Relaxed surfaces of TlRb7CrMo7Sb8O48 (Cm)

Miller indices refer to the conventional cell with roughly a = 15.4 Å, b = 14.3 Å, c = 10.0 Å, beta = 90.5°. A slab's termination, or an adsorbate's site, needn't be the most stable one. Unless it was free, the lattice is the bulk crystal's, which may come from another functional.

A (201) slab (2 Cr, 14 Mo, 96 O, 14 Rb, 16 Sb and 2 Tl atoms), relaxed in r2SCAN with the first 50 atoms held:
144
Lattice="14.3106 0 0 -7.1553 12.6295 0 0 0 28.0375" pbc="T T F"
O 5.89 0.352 11.856
O 8.421 0.352 11.856
O 3.577 4.211 11.858
O 10.734 4.211 11.858
O 0 10.396 11.917
O 7.155 10.53 11.89
Rb 7.155 4.303 12.542
Rb 0 4.401 12.579
Rb -3.458 10.601 12.555
Rb 3.458 10.601 12.555
Mo 0 0.069 13.05
Cr 7.155 0.105 13.101
Mo -3.553 6.349 13.055
Mo 3.553 6.349 13.055
O 7.155 1.497 13.892
O 0 1.562 13.917
O -3.55 7.847 13.919
O 3.55 7.847 13.919
O 4.899 5.413 14.022
O 9.412 5.413 14.022
O -5.829 11.744 14.008
O 5.829 11.744 14.008
O -1.256 11.828 14.015
O 1.256 11.828 14.015
O -2.268 5.417 14.081
O 2.268 5.417 14.081
Rb 3.547 2.154 14.18
Rb 10.763 2.154 14.18
Rb 7.155 8.48 14.181
Tl 0 8.499 14.415
O 7.155 5.855 15.416
O -3.568 12.155 15.391
O 3.568 12.155 15.391
O 0 5.853 15.453
O 5.835 3.359 15.615
O 8.476 3.359 15.615
O -4.867 9.675 15.59
O -2.223 9.677 15.591
O 2.223 9.677 15.591
O 4.867 9.675 15.59
O -1.323 3.357 15.687
O 1.323 3.357 15.687
Sb 5.362 5.26 15.929
Sb 8.949 5.26 15.929
Sb -5.365 11.564 15.914
Sb -1.779 11.59 15.921
Sb 1.779 11.59 15.921
Sb 5.365 11.564 15.914
Sb -1.775 5.249 16.005
Sb 1.775 5.249 16.005
Tl 6.94 2.034 7.161
O 5.171 0.92 8.057
Rb 0.029 3.724 8.34
Rb 3.655 10.024 8.282
Rb -3.501 10.175 8.435
O 10.733 0.372 8.648
O 7.172 6.82 8.559
O 3.769 7.318 9.127
O -0.007 1.123 9.228
O -3.682 7.443 9.187
O 7.488 1.014 9.344
O 2.383 4.917 9.438
O -2.315 5.022 9.393
O 0.024 6.345 9.473
O -1.088 11.255 9.536
O -5.882 11.38 9.477
O 5.766 11.362 9.548
O 5.09 4.919 9.596
O 9.313 5.012 9.571
O 2.378 2.446 9.696
O 12.113 2.589 9.842
O 1.451 8.716 9.83
O 1.581 11.192 9.758
Sb 5.536 0.551 9.884
Sb 12.358 0.627 9.885
Sb 1.959 6.805 9.885
Sb -1.885 6.883 9.912
Sb 5.617 6.853 9.886
Sb 8.74 6.901 9.883
O -1.305 8.767 9.879
O 8.477 8.891 9.948
Sb 1.778 0.608 10.01
O 5.826 8.861 9.961
Sb 9.232 0.469 10.089
O 9.51 2.462 10.107
O -3.538 12.509 10.09
Mo 3.764 3.773 10.211
Mo 10.659 3.858 10.179
Mo 7.126 10.188 10.206
Mo 0.117 10.053 10.256
O 4.977 2.418 10.397
O 10.877 0.25 11.148
O 7.178 6.56 11.062
O 13.281 0.555 11.622
O 4.67 6.799 11.63
O 9.661 6.838 11.636
O -1.981 6.618 11.788
O 2.006 6.599 11.773
O 1.583 0.476 11.877
O 1.34 0.81 16.217
O 5.818 0.833 16.226
O 8.492 0.833 16.231
O 12.971 0.811 16.2
O 4.861 7.163 16.155
O 9.449 7.163 16.155
O 7.154 10.875 16.246
Mo 7.156 2.186 16.334
O -2.197 7.15 16.26
O 2.197 7.15 16.26
Mo -3.557 8.465 16.319
Mo 3.556 8.466 16.319
O -0.001 10.892 16.328
Mo 0.001 2.133 16.368
O 3.561 4.611 16.35
O 10.749 4.612 16.35
O 5.817 5.157 17.793
O 8.498 5.152 17.794
O -3.586 8.902 17.949
O 3.588 8.903 17.949
O -5.076 11.359 17.883
O -2.125 11.413 17.887
O 2.124 11.411 17.888
O 5.075 11.368 17.884
O -0.004 2.473 18.01
O 7.154 2.579 17.967
O -1.377 5.076 17.959
O 1.378 5.073 17.959
Cr 0.001 5.623 18.822
Rb 7.147 9.373 18.765
O 0.002 7.209 18.878
Mo -3.607 11.761 18.929
Mo 3.605 11.772 18.927
Rb 3.617 3.545 19.106
Rb 10.695 3.561 19.115
Rb -0.002 9.923 19.155
O 3.513 0.787 19.344
O 10.791 0.801 19.332
Mo 7.161 5.24 19.308
O 7.168 6.908 19.723
O 5.851 4.49 20.242
O 8.45 4.478 20.256
O 0 5.025 20.273
O -3.552 10.864 20.368
O 3.554 10.882 20.371

A (010) slab (2 Cr, 14 Mo, 96 O, 14 Rb, 16 Sb and 2 Tl atoms), relaxed in r2SCAN with the first 88 atoms held:
144
Lattice="9.9404 0 0 0.1311 15.4123 0 0 0 32.9207" pbc="T T F"
O 8.249 0.522 12.883
O 4.163 0.581 12.883
Mo 7.615 2.123 12.883
Rb 3.639 3.805 12.883
O 0.802 4.413 12.883
O 6.686 4.447 12.883
Cr 7.306 5.923 12.883
Tl 1.524 7.467 12.883
O 4.253 8.259 12.883
O 8.437 8.288 12.883
Mo 7.727 9.839 12.883
Rb 3.65 11.422 12.883
O 6.715 12.094 12.883
O 0.862 12.187 12.883
Mo 7.37 13.692 12.883
Rb 1.462 15.37 12.883
O 8.582 5.752 14.139
O 6.351 6.759 14.148
O 6.262 1.946 14.203
O 8.653 2.953 14.209
O 6.374 9.597 14.205
O 8.733 10.697 14.224
O 8.711 13.515 14.209
O 6.332 14.517 14.206
Sb 4.947 0.537 14.676
Sb 9.934 4.388 14.662
Sb 5.068 8.19 14.658
Sb 10.016 12.115 14.673
O 3.663 1.955 15.139
O 1.307 5.817 15.106
O 3.743 6.788 15.105
O 1.384 10.707 15.113
O 1.279 2.973 15.154
O 3.761 9.612 15.151
O 1.374 13.525 15.171
O 3.772 14.539 15.153
Rb 8.663 7.658 16.34
Mo 2.668 6.012 16.448
O 1.737 8.257 16.433
Mo 2.397 9.856 16.436
Rb 6.407 11.525 16.43
O 5.756 0.514 16.464
O 1.672 0.551 16.488
Mo 2.331 2.15 16.485
Rb 6.341 3.819 16.491
O 3.296 4.403 16.461
O 9.163 4.462 16.45
O 5.821 8.22 16.457
O 3.361 12.109 16.459
O 9.228 12.169 16.47
Mo 2.734 13.719 16.473
Rb 8.729 15.364 16.58
O 3.696 1.905 17.77
O 1.318 3.001 17.808
O 1.309 5.819 17.75
O 3.706 6.833 17.768
O 3.729 9.661 17.782
O 1.345 10.679 17.767
O 1.373 13.523 17.815
O 3.808 14.494 17.815
Sb 9.951 4.409 18.248
Sb 5.013 8.244 18.245
Sb 5.003 0.484 18.263
Sb 10 12.094 18.259
O 6.308 1.891 18.715
O 8.667 2.991 18.697
O 8.645 5.809 18.712
O 6.267 6.811 18.715
O 6.327 9.652 18.717
O 8.718 10.659 18.712
O 8.648 13.458 18.782
O 6.417 14.465 18.772
O 4.188 0.553 20.038
O 8.371 0.582 20.038
Mo 7.661 2.133 20.038
Rb 3.584 3.716 20.038
O 6.65 4.388 20.038
O 0.797 4.481 20.038
Mo 7.304 5.986 20.038
Rb 1.396 7.664 20.038
O 8.314 8.228 20.038
O 4.229 8.287 20.038
Mo 7.68 9.829 20.038
Rb 3.705 11.511 20.038
O 0.867 12.12 20.038
O 6.751 12.154 20.038
Cr 7.372 13.63 20.038
Tl 1.589 15.173 20.038
O 3.604 2.337 7.568
O 2.189 13.841 8.002
O 3.403 14.611 8.236
Rb 9.277 14.967 8.729
O 1.512 1.096 8.797
Mo 3.229 1.229 8.778
O 5.1 0.44 9.204
O 3.998 12.049 9.34
O 9.31 12.127 9.294
Rb 6.678 11.897 9.644
Mo 2.813 13.237 9.734
O 1.09 4.672 9.913
O 1.967 11.576 10.514
O 3.484 1.805 10.594
O 1.158 13.871 10.554
Sb 0.152 12.2 11.006
O 3.736 14.266 10.953
Sb 4.913 0.468 11.105
Sb 5.15 8.174 11.122
Sb 9.793 4.426 11.204
O 8.737 2.871 11.455
O 8.59 5.854 11.549
O 6.337 9.653 11.498
O 6.367 14.527 11.518
O 6.284 1.902 11.595
O 6.343 6.727 11.605
O 8.811 10.675 11.634
O 8.666 13.499 11.597
O 8.745 2.969 21.287
O 8.601 5.792 21.324
O 6.349 9.608 21.325
O 6.409 14.433 21.315
O 6.271 1.947 21.422
O 6.302 6.82 21.403
O 8.655 13.56 21.371
O 8.803 10.577 21.466
Sb 9.858 12.132 21.717
Sb 5.085 0.468 21.799
Sb 4.978 8.174 21.815
Sb 0.086 4.494 21.915
O 3.671 6.56 21.967
O 3.549 9.512 22.326
O 1.902 3.87 22.407
O 1.093 6.165 22.366
O 1.155 12.378 23.008
Mo 2.748 5.53 23.186
Rb 6.613 4.19 23.277
O 3.932 4.343 23.581
O 9.244 4.421 23.627
O 5.165 8.146 23.716
O 1.577 8.802 24.124
Mo 3.294 8.935 24.143
Rb 9.211 7.261 24.192
O 3.338 6.905 24.684
O 2.123 6.135 24.919
O 3.67 10.044 25.353

A (111) slab (2 Cr, 14 Mo, 96 O, 14 Rb, 16 Sb and 2 Tl atoms), relaxed in r2SCAN with the first 60 atoms held:
144
Lattice="10.5161 0 0 -0.8408 14.4912 0 0 0 30.2054" pbc="T T F"
O 0.083 6.728 12.817
O 4.01 6.759 12.793
O 1.158 10.292 12.843
Sb 0.455 12.143 12.821
O -0.286 13.962 12.788
O 3.594 14.021 12.78
O 1.546 3.058 12.94
Sb 0.814 4.888 12.888
O 7.821 10.321 12.863
O 8.221 3.082 12.965
Rb 6.901 7.073 13.036
Mo 0.832 1.3 13.14
Mo 0.422 8.565 13.081
Rb 6.562 14.369 13.111
Rb 4.473 3.278 13.171
Rb 4.067 10.549 13.184
O 2.379 0.901 14.136
O 1.928 8.151 14.108
O 9.943 4.431 14.237
O 9.648 11.695 14.212
O 2.065 5.314 14.323
O 9.771 8.926 14.303
O 1.731 12.52 14.256
O 10.216 1.569 14.387
Sb 3.294 6.813 14.626
Sb 2.891 14.052 14.62
Cr 8.476 3.506 14.687
Mo 8.13 10.707 14.682
O 4.989 1.037 14.928
O 7.39 4.657 14.936
O 4.541 8.289 14.939
O 6.957 11.946 14.963
O 7.504 2.04 15.06
O 4.656 5.469 15.148
O 7.08 9.166 15.062
O 4.271 12.732 15.144
O 9.213 3.379 16.323
Sb 6.157 1.496 16.421
O 5.405 3.323 16.4
O 2.572 6.899 16.447
Sb 5.735 8.726 16.429
O 5.017 10.572 16.39
O 8.834 10.57 16.431
O 6.453 6.877 16.476
O 2.167 14.074 16.454
O 6.069 14.144 16.473
Rb 1.592 3.565 16.587
Rb 1.187 10.971 16.635
Mo 5.693 5.153 16.708
Mo 5.308 12.394 16.69
Rb 9.383 7.126 16.798
Tl 8.792 14.373 16.966
O 7.21 4.738 17.733
O 4.793 1.038 17.773
O 4.373 8.31 17.777
O 6.796 11.989 17.776
O 7.391 1.874 17.888
O 4.524 5.499 17.923
O 6.938 9.133 17.924
O 4.123 12.741 17.899
O 6.316 4.678 7.413
O 5.387 12.019 7.537
O 6.126 2.404 8.599
O 5.597 9.706 8.667
Mo 6.127 4.461 9.08
O 9.348 9.922 9.216
Mo 5.601 11.722 9.19
O 9.649 2.753 9.26
Tl 9.456 7.474 9.284
Rb 1.775 3.416 9.376
O 6.446 6.46 9.42
Rb 1.55 10.555 9.44
O 3.751 7.141 9.477
O 6.026 13.696 9.536
O 3.304 14.323 9.468
O 4.484 4.433 9.592
Sb 6.24 0.982 9.808
Sb 5.77 8.193 9.775
Rb 9.031 14.115 9.757
O 4.118 11.64 10.062
O 7.114 11.435 10.306
O 7.341 4.111 10.496
O 7.419 8.583 10.701
O 7.805 1.341 10.85
Sb 8.554 10.224 10.904
Sb 8.931 2.989 10.96
Mo 3.141 7.066 11.145
Mo 2.717 14.339 11.125
O 2.303 1.026 11.24
O 5.076 1.263 11.269
O 1.905 8.26 11.28
O 4.718 8.449 11.324
O 10.141 4.485 11.411
O 2.168 5.512 11.416
O 9.75 11.731 11.354
O 1.743 12.758 11.37
O 9.828 8.843 11.629
O 10.23 1.638 11.723
Sb 8.558 3.382 18.159
Mo 2.909 7.258 18.225
Sb 8.118 10.619 18.247
Mo 2.509 14.461 18.223
O 2.168 1.185 18.563
O 1.73 8.478 18.556
O 9.82 4.819 18.669
O 9.398 12.061 18.672
O 9.948 2.043 18.773
O 1.936 5.723 18.779
O 1.531 12.921 18.806
O 9.459 9.279 18.894
Rb 3.708 10.632 19.831
Rb 4.251 3.336 19.854
O 7.747 3.366 20.035
O 3.783 7.281 20.008
O 3.362 14.465 20.022
O 1.278 3.383 20.109
Sb 0.575 5.2 20.121
O -0.07 7.068 20.122
O 7.33 10.658 20.139
Sb 0.134 12.451 20.126
O -0.498 14.323 20.103
O 0.81 10.628 20.18
Mo 0.44 1.672 20.305
Mo -0.002 8.901 20.389
O 6.953 13.238 20.851
Cr 7.597 11.865 21.318
O 2.078 1.408 21.444
O 9.809 1.953 21.508
O 7.031 5.679 21.547
O 1.66 8.644 21.46
O 9.274 12.063 21.533
Mo 8.046 4.296 21.568
O 9.803 4.833 21.586
O 1.892 5.581 21.575
O 9.409 9.124 21.638
O 1.39 12.846 21.616
Sb 2.877 7.207 21.689
Sb 2.429 14.446 21.688
Rb 6.655 8.331 22.194
O 6.919 11.391 22.675
Rb 7.187 0.578 22.939
O 7.576 3.355 22.923
O 4.475 0.115 23.038
O 4.096 7.475 23.008

A (11-1) slab (2 Cr, 14 Mo, 96 O, 14 Rb, 16 Sb and 2 Tl atoms), relaxed in r2SCAN with the first 60 atoms held:
144
Lattice="10.5161 0 0 0.717 14.4077 0 0 0 30.3049" pbc="T T F"
O 8.038 9.964 12.331
O 7.686 2.755 12.371
O 5.196 6.361 12.375
O 5.527 13.554 12.381
O 5.006 1.987 12.532
O 7.809 5.523 12.469
O 5.364 9.196 12.506
O 8.137 12.755 12.475
Rb 3.113 11.677 13.442
Rb 2.836 4.395 13.488
Mo 6.863 9.617 13.548
Tl 0.166 1.119 13.644
Mo 6.509 2.412 13.59
Rb 10.871 8.155 13.637
O 2.89 0.614 13.846
O 5.727 4.136 13.789
O 9.654 4.158 13.821
Sb 6.443 5.969 13.833
O 7.165 7.792 13.844
O 6.082 11.328 13.771
O 9.962 11.333 13.831
Sb 6.784 13.167 13.839
O 6.792 0.592 13.916
O 3.284 7.82 13.868
O 7.553 2.788 15.12
O 7.887 9.921 15.113
O 5.081 6.419 15.203
O 5.404 13.619 15.185
O 4.835 1.963 15.324
O 7.672 5.587 15.314
O 5.213 9.191 15.322
O 7.944 12.721 15.35
Mo 3.651 0.738 15.606
Mo 4.044 7.959 15.602
Sb 9.22 11.268 15.649
Sb 8.923 4.131 15.662
O 10.085 2.596 15.998
O 2.347 6.164 16.003
O 10.409 9.747 16.009
O 2.718 13.396 15.961
O 2.162 1.8 16.069
O 2.528 8.961 16.072
O 10.31 5.454 16.19
O 10.544 12.633 16.171
Rb 7.771 0.606 17.024
Cr 1.261 5.853 17.138
Rb 8.145 7.754 17.181
Mo 1.545 13.05 17.183
Rb 5.264 4.327 17.285
Rb 5.608 11.545 17.26
O 3.941 0.34 17.409
O 0.124 0.381 17.413
O 0.524 7.48 17.353
O 4.332 7.554 17.412
Sb 1.16 9.364 17.44
Sb 0.822 2.248 17.456
O 1.516 4.111 17.47
O 8.191 4.085 17.492
O 1.854 11.212 17.471
O 8.518 11.191 17.499
Rb 6.008 12.321 7.008
O 8.16 4.686 7.209
O 8.653 11.942 7.187
O 4.562 0.567 7.261
O 5.064 8.116 7.297
Rb 5.48 5.34 7.437
Mo 4.187 1.536 8.628
O 2.46 2.147 8.645
O 5.253 2.879 8.578
Sb 9.341 4.455 8.569
Sb 9.809 11.774 8.581
O 10.342 2.835 8.674
O 2.798 6.482 8.672
Mo 4.586 8.931 8.73
O 2.838 9.471 8.683
O 10.723 10.1 8.69
O 10.512 5.935 8.799
O 10.973 13.229 8.849
O 3.115 13.694 8.805
O 5.608 10.303 8.863
Mo 1.656 6.204 9.885
Cr 2.072 13.432 9.935
O 0.526 0.637 10.144
Sb 1.155 2.473 10.121
O 1.744 4.361 10.096
O 0.874 7.927 10.097
Sb 1.519 9.782 10.146
O 4.511 0.638 10.176
O 8.428 4.46 10.243
O 4.865 7.853 10.172
Rb 8.496 8.04 10.234
O 2.088 11.689 10.163
O 8.843 11.743 10.235
Rb 8.135 0.655 10.426
O 2.67 6.534 11.422
O 3.014 13.736 11.392
O 10.304 2.969 11.487
O 10.669 10.209 11.505
O 2.455 2.141 11.555
O 2.818 9.354 11.553
O 10.437 5.735 11.679
O 10.777 12.98 11.797
Sb 3.664 0.649 12.027
Mo 9.279 4.502 12.03
Sb 4.028 7.856 12.038
Mo 9.63 11.74 12.047
O 2.253 6.11 18.526
O 2.619 13.346 18.658
O 2.061 1.844 18.888
O 10.018 2.845 18.936
O 7.333 5.672 18.946
O 2.377 8.979 18.903
O 10.373 9.956 18.922
O 7.755 12.889 18.945
O 10.542 12.696 19.003
O 10.163 5.603 19.097
Mo 8.973 4.386 19.18
Mo 9.324 11.486 19.158
Sb 3.215 0.287 19.378
Sb 3.541 7.443 19.359
O 4.676 5.848 19.607
O 5.054 13.076 19.568
O 4.722 1.466 19.914
O 7.875 9.009 19.992
O 4.896 8.682 20.072
O 7.665 1.793 20.434
Sb 6.333 5.432 20.528
Sb 6.69 12.643 20.486
Rb 2.657 4.058 20.609
Rb 3.068 11.232 20.571
Rb 10.225 0.546 20.809
O 8.304 4.482 20.847
O 5.958 10.922 20.772
O 8.693 11.61 20.824
O 5.619 3.719 20.879
Tl 10.848 7.718 20.924
O 2.599 7.159 20.979
O 2.415 0.169 21.073
Mo 6.523 8.93 21.056
Mo 6.115 1.713 21.186
O 6.542 6.99 21.583
O 6.873 14.139 21.626
O 6.919 9.348 22.649
O 6.157 2.031 22.849
